Relaxed structures from a DFT study of interstitial Ag in SiO2 (P3221)

They can include metastable forms and reference structures, such as a clean host or a free molecule. Learned potentials proposed many of the starting structures, and made any amorphous part.

A periodic cell (AgO96Si48, charge +2, net moment 1 μB), relaxed in HSE06:
145
Lattice="-12.4556 4.3147 0 -2.4911 -12.9442 0 7.4733 4.3147 10.9336" pbc="T T T"
Si -6.131 -10.724 0
Si -13.718 -6.355 0.01
Si -8.523 -6.198 0.008
Si -6.175 -2.081 0.028
Si -11.139 -2.013 0.045
Si -8.824 2.025 0.041
O -12.226 -6.128 0.592
O -7.386 2.504 0.644
O -2.243 -6.131 0.682
O -4.752 -1.812 0.722
O -9.717 -1.734 0.749
O -12.229 2.539 0.7
O -4.783 -10.532 0.831
O -7.197 -5.989 0.829
O -9.757 -6.857 0.868
O -4.866 1.822 0.96
O -4.735 -6.852 1.123
O -7.243 -2.544 1.144
O -2.254 -2.531 1.104
O -2.249 -11.086 1.202
O -12.207 -2.484 1.156
O -9.838 1.627 1.177
Si -11.163 -6.564 1.718
Si -1.203 -6.587 1.826
Si -3.669 -2.268 1.825
Si -6.232 2.05 1.757
Si -3.673 -10.902 1.94
Si -6.106 -6.569 1.901
Si -8.655 -2.242 1.854
Si -11.25 2.038 1.875
O -11.595 -7.969 2.362
O -1.679 -7.975 2.494
O -6.673 -7.942 2.513
O -9.17 -3.606 2.535
O -6.694 0.693 2.464
O -4.132 -3.63 2.551
O 0.654 -3.587 2.595
O -1.573 0.665 2.674
O -10.96 -5.441 2.83
O -6.093 3.245 2.815
O -3.528 -1.094 2.92
O 1.472 -1.093 2.925
O -3.582 -9.705 3.015
O -5.946 -5.464 3.05
O -1.142 -5.457 2.978
O -8.496 -1.119 2.998
Si -7.643 -8.643 3.6
Si -10.1 -4.324 3.632
Si -10.006 4.334 3.557
Si -2.59 -8.612 3.664
Si -0.224 -4.355 3.703
Si -5.037 -4.301 3.699
Si -7.549 -0.001 3.657
Si -2.611 -0.03 3.699
O 1.555 1.161 4.242
O -8.614 -7.547 4.265
O -3.576 1.084 4.345
O -3.462 -7.461 4.384
O -11.089 -3.281 4.362
O -5.997 -3.198 4.371
O -8.465 1.117 4.357
O -1.164 -3.301 4.476
O -9.014 3.674 4.637
O -9.179 -5.035 4.741
O -4.263 3.582 4.729
O -1.641 -9.304 4.769
O 0.775 -5.055 4.755
O -4.104 -4.943 4.849
O -6.561 -0.666 4.751
O -1.783 -0.766 4.872
Si -8.703 -6.418 5.414
Si 1.332 2.246 5.415
Si -8.571 2.332 5.41
Si -3.702 2.252 5.449
Si 1.285 -6.408 5.455
Si -3.641 -6.332 5.514
Si -6.152 -2.044 5.48
Si -1.241 -2.112 5.556
O -7.242 -6.211 6.064
O -9.729 -1.832 6.115
O -7.158 2.576 6.135
O -2.259 2.565 6.099
O 0.211 -1.821 6.188
O 2.712 2.509 6.194
O -2.255 -6.046 6.299
O -4.754 -1.857 6.281
O 0.211 1.695 6.439
O 2.78 -2.358 6.518
O -4.733 -6.822 6.6
O 0.256 -6.801 6.648
O -7.238 -2.49 6.579
O -4.709 1.781 6.619
O -7.246 6.078 6.563
O -2.248 -2.572 6.75
Si -6.206 -6.626 7.212
Si 1.37 -2.181 7.239
Si -1.177 2.046 7.173
Si -8.677 -2.255 7.259
Si 3.799 2.043 7.288
Si -6.15 2.063 7.287
Si -1.15 -6.522 7.356
Si -3.682 -2.244 7.394
O 1.021 -3.61 7.936
O -1.731 0.72 7.911
O -9.121 -3.629 7.97
O -6.692 0.7 7.957
O 3.319 0.687 8.009
O -4.155 4.989 7.989
O -1.634 -7.818 8.154
O -4.132 -3.607 8.242
O -6.162 -5.392 8.285
O -0.943 3.191 8.282
O 3.869 -5.396 8.363
O 1.425 -1.084 8.413
O -6.026 3.192 8.431
O 3.946 3.209 8.392
O -0.965 -5.294 8.468
O -3.527 -1.106 8.52
Si 2.399 -8.637 9.085
Si -5.319 -4.347 9.105
Si 0.169 -4.29 9.072
Si -7.635 0.011 9.068
Si 2.381 0.01 9.126
Si -2.584 0.073 9.102
Si -5.096 4.309 9.117
Si -0.103 4.263 9.114
O 1.471 -7.514 9.779
O 3.896 -3.21 9.799
O -0.804 -3.13 9.824
O 1.424 1.099 9.826
O -1.171 5.27 9.818
O -6.027 5.43 9.798
O -6.192 -3.279 9.882
O -3.5 1.133 9.871
Ag -2.572 -4.172 10.022
O -4.359 -5.181 10.222
O 1.005 -4.981 10.228
O -6.705 -0.717 10.175
O 3.294 -0.695 10.25
O -1.537 -0.593 10.164
O 5.811 3.631 10.221
O -4.15 3.65 10.247
O 0.789 3.6 10.268
Si 3.798 -2.062 10.93
Si 6.275 2.258 10.921

A periodic cell (AgO96Si48, charge +1), relaxed in HSE06:
145
Lattice="-12.4556 4.3147 0 -2.4911 -12.9442 0 7.4733 4.3147 10.9336" pbc="T T T"
Si -6.139 -10.729 0.009
Si -13.702 -6.361 0.017
Si -3.678 -6.381 0.011
Si -8.474 -6.175 0.001
Si -6.177 -2.077 0.027
Si -11.149 -2.036 0.029
Si -8.875 2.031 -0.001
O -12.202 -6.141 0.578
O -7.443 2.453 0.646
O -2.25 -6.121 0.701
O -9.727 -1.76 0.732
O -4.757 -1.808 0.731
O -12.245 2.53 0.718
O -4.8 -10.583 0.871
O -9.682 -6.75 0.939
O -7.167 -5.88 0.859
O -4.898 1.812 0.935
O -4.738 -6.854 1.136
O -2.266 -2.554 1.083
O -12.217 -2.492 1.149
O -7.245 -2.539 1.14
O -2.237 -11.047 1.228
O -9.856 1.557 1.158
Si -11.116 -6.54 1.702
Si -6.274 2.038 1.722
Si -1.204 -6.585 1.836
Si -3.665 -2.266 1.823
Si -8.663 -2.249 1.842
Si -6.114 -6.54 1.904
Si -11.233 2.027 1.865
Si -3.664 -10.898 1.965
O -11.549 -7.945 2.358
O -1.691 -7.963 2.514
O -6.711 -7.915 2.49
O -9.166 -3.613 2.529
O -6.681 0.676 2.467
O -4.128 -3.62 2.561
O 0.65 -3.568 2.626
O -1.52 0.669 2.726
O -11.013 -5.411 2.837
O -6.109 3.232 2.784
O -3.493 -1.085 2.904
O 1.518 -1.086 2.89
O -3.6 -9.683 3.027
O -1.124 -5.458 2.986
O -8.518 -1.118 2.98
O -5.907 -5.481 3.092
Si -9.97 4.346 3.527
Si -7.668 -8.651 3.564
Si -10.109 -4.324 3.621
Si -7.565 -0.003 3.639
Si -2.598 -8.603 3.687
Si -0.221 -4.351 3.722
Si -5.015 -4.299 3.721
Si -2.586 -0.036 3.715
O 1.572 1.154 4.224
O -8.651 -7.577 4.253
O -8.481 1.12 4.334
O -3.561 1.077 4.348
O -3.45 -7.456 4.434
O -11.066 -3.259 4.359
O -5.981 -3.198 4.388
O -1.183 -3.317 4.492
O -8.989 3.686 4.619
O -9.187 -5.053 4.721
O -6.595 -0.672 4.744
O -4.271 3.573 4.685
O -1.642 -9.319 4.769
O 0.779 -5.046 4.776
O -4.061 -4.924 4.862
O -1.788 -0.788 4.896
Si -8.715 -6.437 5.391
Si 1.325 2.224 5.404
Si -8.577 2.335 5.388
Si -3.705 2.261 5.432
Si 1.294 -6.402 5.467
Si -6.151 -2.032 5.484
Si -3.621 -6.309 5.553
Si -1.272 -2.143 5.589
O -7.245 -6.254 6.02
O -9.722 -1.818 6.13
O -7.165 2.557 6.123
O -2.269 2.589 6.092
O 0.175 -1.865 6.235
O 2.69 2.485 6.209
O -2.235 -6.031 6.333
O -4.756 -1.788 6.264
O 0.184 1.659 6.399
O 2.765 -2.338 6.485
O -4.736 -6.769 6.63
O 0.262 -6.834 6.635
O -7.234 -2.491 6.581
O -4.714 1.794 6.602
O -7.253 6.079 6.553
O -2.301 -2.611 6.752
Si -6.228 -6.605 7.21
Si -1.186 2.042 7.158
Si -8.668 -2.251 7.269
Si 1.372 -2.202 7.252
Si 3.798 2.041 7.291
Si -6.152 2.063 7.276
Si -1.114 -6.496 7.387
Si -3.735 -2.27 7.401
O -1.766 0.729 7.893
O -9.12 -3.625 7.973
O 1.106 -3.631 7.959
O -6.683 0.704 7.964
O 3.345 0.687 8.03
O -4.152 4.988 7.975
O -1.613 -7.797 8.176
O -4.284 -3.614 8.163
O -6.282 -5.367 8.26
O -0.898 3.185 8.253
O 3.892 -5.399 8.379
O 1.44 -1.073 8.397
O -6.034 3.202 8.411
O 3.948 3.215 8.383
O -0.874 -5.279 8.462
O -3.53 -1.133 8.526
Si 2.401 -8.635 9.087
Si -5.377 -4.374 9.112
Si 0.206 -4.249 9.116
Si -7.614 0.01 9.083
Si -2.587 0.05 9.097
Si 2.387 0.007 9.13
Si -5.091 4.307 9.101
Si -0.097 4.274 9.108
O 1.476 -7.52 9.787
O 3.914 -3.211 9.814
O -0.643 -3.041 9.842
O 1.436 1.102 9.827
O -1.194 5.242 9.798
O -6.017 5.424 9.791
O -6.237 -3.284 9.899
O -3.52 1.108 9.861
Ag -2.596 -4.132 9.975
O -1.516 -0.571 10.146
O -4.52 -5.263 10.204
O -6.682 -0.709 10.189
O -4.157 3.627 10.227
O 5.807 3.619 10.219
O 1.054 -4.979 10.251
O 3.292 -0.702 10.258
O 0.792 3.598 10.262
Si 6.276 2.249 10.918

A periodic cell (AgO96Si48, charge -1), relaxed in HSE06:
145
Lattice="-12.4556 4.3147 0 -2.4911 -12.9442 0 7.4733 4.3147 10.9336" pbc="T T T"
Si -11.21 -2.053 0.022
Si -6.214 -2.068 0.011
Si -8.668 2.185 0.004
Si -8.526 -6.181 0.206
O -4.696 -10.53 0.672
O -12.166 -6.087 0.688
O -2.405 -6.024 0.669
O -12.273 2.448 0.74
O -7.26 2.448 0.74
O -9.831 -1.762 0.807
O -4.81 -1.832 0.759
O -12.357 -2.531 1.034
O -2.191 -11.1 1.143
O -9.699 -6.775 1.139
O -7.269 -5.757 1.098
O -2.317 -2.572 1.095
O -7.321 -2.538 1.088
O -9.771 1.759 1.096
O -4.725 1.822 1.134
O -4.608 -6.435 1.539
Si -1.345 -6.529 1.726
Si -3.64 -10.93 1.817
Si -11.13 -6.534 1.834
Si -3.716 -2.298 1.844
Si -11.176 2.028 1.843
Si -6.145 2.06 1.839
Si -8.703 -2.234 1.853
Si -6.121 -6.398 2.056
O -11.632 -7.911 2.495
O -6.628 -7.874 2.514
O -1.784 -7.908 2.471
O -1.59 0.627 2.511
O -9.192 -3.573 2.593
O -4.217 -3.618 2.609
O 0.824 -3.621 2.614
O -6.575 0.702 2.587
O -3.6 -9.772 2.926
O -1.077 -5.422 2.885
O -3.528 -1.107 2.922
O 1.453 -1.086 2.908
O -6.016 3.26 2.908
O -11.027 -5.4 2.973
O -8.478 -1.075 2.951
O -6.109 -5.396 3.331
Si -7.548 -8.6 3.619
Si -2.689 -8.616 3.593
Si -2.567 -0.023 3.619
Si -10.079 4.344 3.611
Si -0.166 -4.363 3.66
Si -10.107 -4.294 3.705
Si -7.56 0.028 3.671
Si -5.055 -4.284 3.816
O -3.712 -7.577 4.28
O -8.486 -7.513 4.345
O -1.138 -3.267 4.347
O -3.478 1.118 4.298
O 1.425 1.119 4.317
O -8.517 1.154 4.308
O -11.058 -3.241 4.451
O -5.914 -3.127 4.529
O -1.729 -9.311 4.698
O -4.126 3.622 4.722
O -9.113 3.676 4.716
O 0.738 -5.054 4.803
O -9.127 -4.994 4.776
O -1.673 -0.727 4.76
O -6.664 -0.634 4.836
O -4.043 -4.979 4.861
Si -3.66 -6.443 5.431
Si -8.624 2.316 5.422
Si -3.641 2.259 5.427
Si 1.285 2.296 5.421
Si -8.637 -6.363 5.461
Si -1.219 -2.106 5.457
Si 1.244 -6.386 5.563
Si -6.159 -1.96 5.594
O -2.165 -6.404 5.976
O 0.229 -1.886 6.112
O -7.192 2.551 6.115
O 2.725 2.559 6.097
O -7.234 -6.103 6.206
O -9.75 -1.772 6.197
O -2.241 2.516 6.178
O -4.772 -1.635 6.352
O 2.766 -2.436 6.539
O -4.725 1.775 6.514
O -7.245 6.099 6.534
O -4.726 -6.847 6.584
O -2.293 -2.505 6.597
O 0.243 1.813 6.558
O 0.248 -6.834 6.731
O -7.252 -2.452 6.664
Si 1.34 -2.182 7.236
Si -6.142 2.037 7.232
Si 3.785 2.085 7.22
Si -6.148 -6.599 7.287
Si -1.267 -6.586 7.348
Si -8.695 -2.194 7.338
Si -1.174 2.033 7.289
Si -3.674 -2.214 7.371
O -1.686 -8.078 7.943
O -6.629 0.653 7.887
O 3.295 0.749 7.945
O -4.175 -3.598 8.04
O -1.659 0.649 7.967
O -4.158 4.986 7.983
O 3.314 -7.877 8.06
O 0.959 -3.508 8.073
O 1.388 -0.933 8.246
O 3.947 3.236 8.328
O -6.004 -5.459 8.423
O 3.892 -5.34 8.436
O -5.996 3.17 8.364
O -1.069 3.129 8.464
O -3.438 -1.163 8.563
Ag -1.664 -4.805 8.831
Si 2.379 -8.659 9.11
Si -5.086 -4.361 9.139
Si -7.505 0.013 9.093
Si 2.368 0.055 9.07
Si -5.1 4.286 9.093
Si -0.115 4.265 9.105
Si -2.532 0.022 9.172
Si 0.888 -3.596 9.694
O -3.492 1.126 9.831
O 1.409 1.147 9.783
O -6.053 5.374 9.795
O -1.075 5.362 9.81
O 1.395 -7.661 9.886
O -6.025 -3.327 9.915
O 4.21 -3.19 9.905
O 0.911 -5.138 10.131
O -0.629 -3.055 10.105
O -6.517 -0.789 10.084
O -4.098 -5.05 10.222
O 3.309 -0.634 10.156
O -4.158 3.629 10.219
O 5.807 3.556 10.201
O -1.568 -0.584 10.314
O 0.799 3.637 10.28
O 1.952 -2.718 10.409
Si 1.337 -6.448 10.93
Si -6.113 -2.077 10.93
Si 3.523 -2.08 10.927
Si 6.248 2.19 10.93

A periodic cell (AgO96Si48, charge +2, net moment 1 μB), relaxed in DD-r2SCAN (41.7% exact exchange):
145
Lattice="-12.2604 4.2471 0 -2.4521 -12.7414 0 7.3562 4.2471 10.7833" pbc="T T T"
Si -13.492 -6.231 0.01
Si -8.366 -6.072 0.005
Si -10.957 -1.956 0.043
Si -6.065 -2.02 0.027
Si -8.688 2.01 0.043
O -11.99 -6.034 0.544
O -2.159 -6.026 0.638
O -11.987 2.5 0.646
O -7.24 2.475 0.597
O -4.628 -1.781 0.673
O -9.52 -1.703 0.696
O -4.652 -10.368 0.772
O -7.028 -5.884 0.786
O -9.564 -6.753 0.881
O -4.748 1.798 0.99
O -4.606 -6.746 1.149
O -2.169 -2.489 1.131
O -2.162 -10.916 1.223
O -7.082 -2.498 1.165
O -11.972 -2.444 1.18
O -9.641 1.594 1.209
Si -10.974 -6.478 1.694
Si -6.135 2.001 1.729
Si -1.173 -6.502 1.804
Si -3.599 -2.256 1.802
Si -8.509 -2.225 1.825
Si -11.069 1.986 1.848
Si -3.599 -10.756 1.912
Si -5.993 -6.488 1.879
O -11.435 -7.88 2.292
O -6.592 -7.856 2.437
O -1.676 -7.887 2.427
O -6.623 0.643 2.391
O -9.049 -3.59 2.454
O -4.093 -3.618 2.478
O 0.606 -3.569 2.515
O -1.573 0.61 2.599
O -10.818 -5.391 2.831
O -6.031 3.155 2.818
O -3.504 -1.124 2.927
O 1.416 -1.105 2.922
O -3.547 -9.592 3.007
O -1.154 -5.412 2.979
O -8.399 -1.137 2.992
O -5.876 -5.42 3.051
Si -7.551 -8.506 3.549
Si -9.88 4.274 3.503
Si -2.579 -8.473 3.615
Si -9.967 -4.251 3.581
Si -4.987 -4.233 3.65
Si -7.467 0.003 3.604
Si -0.256 -4.282 3.654
Si -2.6 -0.029 3.651
O 1.499 1.192 4.136
O -8.506 -7.385 4.165
O -3.549 1.112 4.243
O -3.441 -7.304 4.285
O -10.936 -3.181 4.268
O -5.932 -3.108 4.275
O -8.365 1.146 4.257
O -1.18 -3.199 4.378
O -8.901 3.67 4.609
O -1.641 -9.112 4.744
O -9.055 -4.912 4.712
O 0.738 -4.925 4.73
O -6.49 -0.614 4.718
O -4.215 3.574 4.701
O -4.065 -4.821 4.821
O -1.782 -0.703 4.851
Si -8.553 -6.293 5.337
Si 1.325 2.238 5.336
Si -8.425 2.328 5.332
Si 1.278 -6.274 5.382
Si -3.572 -6.208 5.438
Si -6.048 -1.987 5.405
Si -3.634 2.243 5.372
Si -1.214 -2.049 5.484
O -7.081 -6.116 5.936
O -9.529 -1.79 5.995
O -6.997 2.54 6.007
O -2.18 2.523 5.98
O 0.249 -1.78 6.065
O 2.725 2.473 6.06
O -2.169 -5.94 6.169
O -4.635 -1.821 6.155
O 0.258 1.668 6.388
O -7.079 -2.452 6.533
O 2.787 -2.309 6.472
O -7.081 5.982 6.509
O -4.613 -6.712 6.55
O 0.302 -6.686 6.595
O -4.593 1.755 6.559
O -2.171 -2.532 6.694
Si -6.098 -6.548 7.108
Si 1.362 -2.163 7.139
Si -1.146 1.986 7.075
Si -8.532 -2.237 7.161
Si -6.043 2.012 7.182
Si 3.753 1.989 7.184
Si -1.118 -6.429 7.257
Si -3.616 -2.23 7.293
O -9.007 -3.61 7.822
O 0.988 -3.595 7.778
O -6.611 0.652 7.806
O -1.726 0.661 7.764
O -4.115 4.863 7.838
O 3.239 0.634 7.856
O -1.637 -7.73 7.996
O -4.084 -3.588 8.106
O -6.104 -5.35 8.201
O -0.957 3.091 8.215
O 3.782 -5.349 8.29
O 1.376 -1.11 8.341
O -5.962 3.104 8.349
O 3.856 3.117 8.314
O -0.976 -5.235 8.389
O -3.492 -1.127 8.442
Si 0.151 -4.213 8.944
Si -7.541 0.017 8.943
Si 2.33 -8.499 8.96
Si -5.272 -4.285 8.981
Si 2.316 0.013 9.001
Si -2.57 0.074 8.976
Si -5.048 4.242 8.989
Si -0.131 4.197 8.99
O 1.415 -7.354 9.606
O 3.811 -3.11 9.626
O -5.964 5.387 9.621
O -6.125 -3.185 9.708
O -0.808 -3.039 9.651
O 1.376 1.127 9.652
O -3.477 1.159 9.694
O -1.187 5.223 9.651
Ag -2.56 -4.062 9.884
O -4.321 -5.067 10.118
O 0.974 -4.856 10.12
O -6.622 -0.656 10.076
O 3.22 -0.636 10.149
O -1.536 -0.536 10.062
O -4.116 3.638 10.144
O 5.692 3.618 10.118
O 0.757 3.592 10.164
Si 1.335 -6.283 10.78
Si 3.754 -2.001 10.781
Si 6.187 2.247 10.769

A periodic cell (AgO96Si48, charge +1), relaxed in DD-r2SCAN (41.7% exact exchange):
145
Lattice="-12.2604 4.2471 0 -2.4521 -12.7414 0 7.3562 4.2471 10.7833" pbc="T T T"
Si -6.029 -10.532 0.009
Si -13.471 -6.235 0.022
Si -3.603 -6.248 0.018
Si -8.315 -6.029 0.01
Si -10.968 -1.973 0.029
Si -6.07 -2.02 0.03
O -11.965 -6.041 0.541
O -7.291 2.419 0.59
O -2.162 -6.012 0.661
O -4.637 -1.778 0.686
O -9.53 -1.723 0.679
O -12.006 2.49 0.664
O -4.664 -10.41 0.808
O -6.99 -5.757 0.82
O -9.478 -6.614 0.978
O -4.774 1.789 0.974
O -2.182 -2.509 1.115
O -4.608 -6.74 1.169
O -7.089 -2.496 1.167
O -11.979 -2.448 1.178
O -9.656 1.53 1.184
O -2.148 -10.877 1.251
Si -10.926 -6.441 1.693
Si -6.175 1.991 1.695
Si -1.17 -6.496 1.82
Si -3.598 -2.254 1.804
Si -8.521 -2.227 1.816
Si -11.049 1.978 1.838
Si -3.588 -10.748 1.937
Si -6.001 -6.448 1.887
O -11.377 -7.851 2.296
O -6.634 -7.817 2.412
O -6.61 0.631 2.399
O -1.686 -7.87 2.452
O -9.058 -3.587 2.455
O -4.092 -3.609 2.493
O 0.607 -3.548 2.549
O -1.524 0.617 2.65
O -6.053 3.154 2.781
O -10.881 -5.35 2.85
O -3.474 -1.113 2.916
O 1.467 -1.092 2.883
O -3.563 -9.567 3.02
O -1.133 -5.408 2.994
O -8.42 -1.131 2.977
O -5.842 -5.43 3.101
Si -7.581 -8.504 3.511
Si -9.841 4.291 3.476
Si -2.587 -8.459 3.64
Si -9.984 -4.24 3.581
Si -7.484 0.006 3.59
Si -0.252 -4.27 3.678
Si -4.968 -4.226 3.678
Si -2.58 -0.03 3.669
O 1.517 1.193 4.114
O -8.548 -7.405 4.153
O -3.539 1.109 4.243
O -8.384 1.154 4.235
O -3.431 -7.293 4.339
O -10.92 -3.147 4.277
O -5.918 -3.101 4.295
O -1.201 -3.204 4.392
O -8.887 3.684 4.603
O -9.069 -4.92 4.7
O -6.527 -0.612 4.719
O -4.23 3.571 4.654
O -1.645 -9.123 4.751
O 0.74 -4.904 4.76
O -4.027 -4.796 4.841
O -1.791 -0.717 4.879
Si -8.57 -6.305 5.316
Si 1.315 2.218 5.325
Si -8.437 2.33 5.317
Si 1.284 -6.256 5.405
Si -6.049 -1.968 5.414
Si -3.642 2.257 5.353
Si -3.558 -6.182 5.482
Si -1.248 -2.073 5.518
O -7.09 -6.151 5.893
O -9.523 -1.767 6.018
O -7.011 2.525 6.001
O -2.195 2.549 5.973
O 0.213 -1.816 6.109
O -4.639 -1.749 6.146
O 2.7 2.452 6.079
O -2.157 -5.924 6.212
O 0.226 1.626 6.341
O 2.768 -2.302 6.446
O -7.078 -2.445 6.539
O -4.603 1.773 6.541
O -7.09 5.986 6.501
O -4.626 -6.659 6.581
O 0.306 -6.7 6.597
O -2.224 -2.565 6.699
Si -6.128 -6.522 7.107
Si -1.159 1.979 7.055
Si -8.524 -2.229 7.178
Si 1.358 -2.184 7.156
Si -6.05 2.013 7.175
Si 3.75 1.989 7.19
Si -1.09 -6.398 7.3
Si -3.67 -2.253 7.303
O -1.768 0.668 7.741
O -9.007 -3.604 7.828
O 1.048 -3.614 7.81
O -6.604 0.656 7.816
O -4.12 4.868 7.827
O 3.263 0.635 7.879
O -1.615 -7.712 8.02
O -4.242 -3.594 8.018
O -6.231 -5.319 8.173
O -0.912 3.079 8.184
O 3.805 -5.351 8.316
O 1.394 -1.1 8.33
O -5.973 3.114 8.333
O 3.857 3.126 8.309
O -0.906 -5.216 8.404
O -3.499 -1.153 8.455
Si 2.331 -8.495 8.964
Si -5.332 -4.31 8.984
Si 0.171 -4.169 8.998
Si -7.52 0.017 8.965
Si 2.324 0.01 9.009
Si -2.578 0.056 8.972
Si -5.049 4.243 8.976
Si -0.125 4.201 8.984
O 1.42 -7.356 9.615
O 3.832 -3.111 9.649
O -1.214 5.184 9.629
O -5.963 5.383 9.616
O -6.162 -3.187 9.732
O -0.647 -2.939 9.684
O -3.5 1.141 9.683
O 1.387 1.127 9.658
Ag -2.611 -3.974 9.896
O -1.515 -0.502 10.046
O -4.488 -5.16 10.093
O 1.017 -4.851 10.148
O -6.593 -0.647 10.093
O -4.127 3.621 10.129
O 5.686 3.609 10.12
O 3.224 -0.64 10.161
O 0.756 3.586 10.162
Si 6.185 2.239 10.768
Si -1.38 6.258 10.779

A periodic cell (AgO96Si48, charge -1), relaxed in DD-r2SCAN (41.7% exact exchange):
145
Lattice="-12.2604 4.2471 0 -2.4521 -12.7414 0 7.3562 4.2471 10.7833" pbc="T T T"
Si -6.059 -10.623 0.007
Si -13.38 -6.237 0.002
Si -11.036 -2.008 0.028
Si -6.11 -1.998 0.015
Si -8.532 2.177 0.005
Si -8.385 -6.042 0.207
O -4.606 -10.387 0.626
O -11.945 -5.973 0.65
O -2.326 -5.977 0.608
O -9.631 -1.75 0.748
O -4.688 -1.792 0.709
O -12.029 2.39 0.685
O -7.103 2.419 0.677
O -7.109 -5.633 1.054
O -12.119 -2.504 1.082
O -7.158 -2.498 1.119
O -2.236 -2.542 1.116
O -9.567 1.716 1.13
O -2.127 -10.927 1.161
O -9.513 -6.659 1.16
O -4.622 1.721 1.174
O -4.488 -6.339 1.533
Si -1.323 -6.468 1.711
Si -3.586 -10.79 1.787
Si -10.957 -6.455 1.808
Si -3.649 -2.287 1.818
Si -8.564 -2.242 1.828
Si -10.991 1.953 1.821
Si -6.055 1.988 1.811
Si -6.002 -6.319 2.009
O -11.488 -7.838 2.405
O -6.544 -7.787 2.407
O -1.791 -7.841 2.414
O -1.578 0.559 2.438
O -9.082 -3.588 2.507
O -4.184 -3.602 2.537
O 0.778 -3.63 2.534
O -6.554 0.646 2.512
O -3.59 -9.664 2.916
O -1.12 -5.382 2.885
O -3.492 -1.137 2.927
O 1.402 -1.13 2.913
O -5.937 3.161 2.892
O -10.892 -5.375 2.985
O -8.403 -1.127 2.966
O -6.016 -5.374 3.312
Si -7.441 -8.468 3.543
Si -2.687 -8.503 3.554
Si -0.205 -4.309 3.61
Si -7.502 0.007 3.628
Si -2.541 -0.033 3.571
Si -9.942 4.257 3.555
Si -9.98 -4.244 3.657
Si -4.999 -4.232 3.762
O -8.363 -7.36 4.228
O -3.683 -7.443 4.218
O -8.441 1.141 4.243
O -3.43 1.137 4.194
O 1.382 1.11 4.232
O -1.148 -3.181 4.252
O -10.906 -3.158 4.356
O -5.863 -3.068 4.427
O -1.732 -9.159 4.667
O -1.656 -0.68 4.737
O -8.965 3.647 4.667
O -4.058 3.611 4.666
O -9.008 -4.889 4.753
O -3.987 -4.872 4.823
O 0.689 -4.946 4.773
O -6.587 -0.6 4.791
Si -3.544 2.255 5.334
Si -8.484 -6.259 5.379
Si -3.583 -6.328 5.366
Si -1.184 -2.061 5.387
Si -8.47 2.294 5.354
Si 1.28 2.258 5.352
Si 1.233 -6.271 5.489
Si -6.057 -1.922 5.509
O -2.082 -6.309 5.858
O 0.274 -1.884 6.003
O -7.017 2.483 5.982
O -2.132 2.49 6.039
O 2.731 2.504 5.98
O -7.076 -6.021 6.091
O -9.56 -1.737 6.081
O -4.65 -1.622 6.208
O -4.573 1.757 6.447
O -4.598 -6.725 6.55
O 2.779 -2.363 6.512
O 0.296 1.761 6.517
O -7.085 5.962 6.463
O -2.207 -2.473 6.551
O -7.098 -2.421 6.609
O 0.287 -6.737 6.675
Si -6.006 1.968 7.117
Si 3.745 1.998 7.114
Si -6.037 -6.513 7.2
Si -1.231 -6.487 7.249
Si -8.548 -2.177 7.239
Si 1.335 -2.173 7.157
Si -1.135 1.985 7.189
Si -3.608 -2.199 7.265
O -6.48 0.567 7.719
O -1.67 -7.967 7.823
O -1.669 0.616 7.828
O 3.214 0.667 7.793
O 3.235 -7.788 7.915
O -4.129 -3.577 7.9
O -4.099 4.869 7.856
O 0.972 -3.503 7.969
O 1.308 -0.962 8.199
O -5.953 -5.394 8.347
O -5.912 3.071 8.267
O 3.885 3.106 8.25
O 3.824 -5.282 8.35
O -1.067 3.056 8.372
O -3.419 -1.173 8.471
Ag -1.705 -4.693 8.697
Si -7.398 0.045 8.937
Si 2.321 -8.544 8.983
Si -5.05 -4.273 9.018
Si -2.535 0.031 9.041
Si 2.283 0.065 8.952
Si -5.049 4.21 8.967
Si -0.142 4.214 8.984
Si 0.854 -3.563 9.575
O 4.132 -2.989 9.575
O 1.355 1.205 9.596
O -5.997 5.318 9.615
O -1.102 5.328 9.632
O 1.331 -7.544 9.716
O -5.964 -3.181 9.716
O -3.494 1.145 9.653
O -0.628 -2.947 9.93
O -6.481 -0.672 10.038
O 0.794 -5.076 10.052
O -4.086 -4.922 10.13
O 3.178 -0.574 10.088
O 5.709 3.535 10.1
O -4.137 3.608 10.132
O -1.585 -0.52 10.206
O 0.744 3.638 10.192
O 1.939 -2.76 10.323
Si 3.476 -2.038 10.759
Si 6.163 2.164 10.778
